Relaxed crystal structures

Fe3RhF12 (R-3c), relaxed in r2SCAN+U:
{"group": "R-3c", "cell": {"a": 10.049, "c": 13.538}, "sites": [["Rh", "6b", 0, 0, 0], ["Fe", "18d", 0.5, 0, 0], ["F", "18e", 0.8097, 0, 0.25], ["F", "18e", 0.3103, 0, 0.25], ["F", "36f", 0.8175, 0.5004, 0.2485]]}

Fe3IrF12 (R-3c), relaxed in r2SCAN+U:
{"group": "R-3c", "cell": {"a": 10.051, "c": 13.623}, "sites": [["Ir", "6b", 0, 0, 0], ["Fe", "18d", 0.5, 0, 0], ["F", "18e", 0.8097, 0, 0.25], ["F", "18e", 0.3108, 0, 0.25], ["F", "36f", 0.8194, 0.5005, 0.2475]]}
